Relaxed point defects in ZnMg3O4 (Pm-3m)

Each is one defect in a periodic cell, named by the atoms that it adds and removes. Nearby atoms may have rearranged, and its site needn't be the most stable one. Unless it was free, the lattice is the bulk crystal's, which may come from another functional.

One O vacancy (Mg36O47Zn12), relaxed in r2SCAN:
95
Lattice="4.2227 8.4454 4.2227 4.2227 4.2227 -8.4454 -12.6681 0 12.6681" pbc="T T T"
O 2.111 4.228 -4.228
O 4.221 6.338 -4.221
Mg 0.004 2.109 -2.111
O 0 4.223 -2.111
Mg 2.107 4.237 -2.119
O 2.104 6.338 -2.113
Mg 4.217 6.339 -2.115
O 4.219 8.447 -2.115
O 6.341 10.559 -2.114
Mg -2.093 2.089 0.004
O 0.017 2.122 0.002
O -2.111 4.217 0.005
Zn -0.01 4.235 0.006
O 2.11 4.243 0.002
Mg -2.114 6.326 0.014
O -0.004 6.336 0.004
Mg 2.11 6.343 0.001
Zn 0.01 8.445 0.018
O 2.111 8.445 0
Zn 4.213 8.446 -0.018
Mg 2.113 10.548 -0.001
O 4.227 10.555 -0.004
Mg 6.337 10.565 -0.014
Zn 4.233 12.656 -0.006
Mg -2.094 0.003 2.09
O -2.111 2.111 2.111
Mg -0.001 2.115 2.114
O -4.24 4.221 2.1
Mg -2.129 4.22 2.133
O -0.001 4.226 2.115
Mg 2.11 4.237 2.124
O -2.118 6.332 2.114
Mg 0 6.335 2.12
O 2.118 6.338 2.114
Mg -2.112 8.442 2.119
O 0.004 8.444 2.115
Mg 2.132 8.445 2.136
O 4.242 8.445 2.099
Mg 0.005 10.552 2.115
O 2.119 10.553 2.113
Mg 2.116 12.654 2.119
O -4.24 2.101 4.221
Mg -2.13 2.134 4.219
Zn -8.184 4.223 4.224
Zn -4.484 4.222 4.222
O -2.137 4.223 4.221
Zn -0.02 4.228 4.222
O -4.242 6.344 4.222
Mg -2.129 6.312 4.221
O 0 6.334 4.223
Mg 2.129 6.356 4.225
O -2.112 8.44 4.22
Zn 0.02 8.44 4.224
O 2.137 8.445 4.224
O 0.002 10.553 4.221
Zn 0.011 12.663 4.211
Mg -8.441 2.112 6.333
O -6.334 2.109 6.337
Mg -4.227 2.113 6.333
O -8.428 4.224 6.345
O -4.242 4.223 6.346
Mg -2.132 4.223 6.31
O -6.335 6.337 6.338
Mg -4.227 6.332 6.333
O -2.118 6.33 6.331
Mg 0 6.333 6.326
O -4.223 8.445 6.334
Mg -2.11 8.431 6.321
O 0.001 8.443 6.331
Mg -4.219 10.559 6.335
O -2.111 10.554 6.331
Mg 0.001 10.554 6.331
Mg -6.335 4.223 6.414
O -8.445 2.111 8.445
O -4.225 6.332 8.448
Zn -4.229 8.433 8.445
O -2.11 8.425 8.444
O -6.333 8.451 8.448
O -4.203 10.546 8.446
Mg -2.11 10.477 8.444
Zn -8.456 4.228 8.457
O -6.335 4.223 8.466
Mg -6.338 6.343 8.457
Mg -6.334 8.449 10.549
O -10.557 2.114 10.554
Mg -8.45 2.11 10.558
O -8.451 4.226 10.558
O -6.334 6.334 10.557
O -4.217 8.442 10.556
O -6.333 8.445 12.647
Mg -10.558 2.191 12.669
Zn -8.439 4.235 12.669
O -8.443 6.336 12.665
Mg -6.33 6.325 12.656
Mg -6.334 8.445 14.7
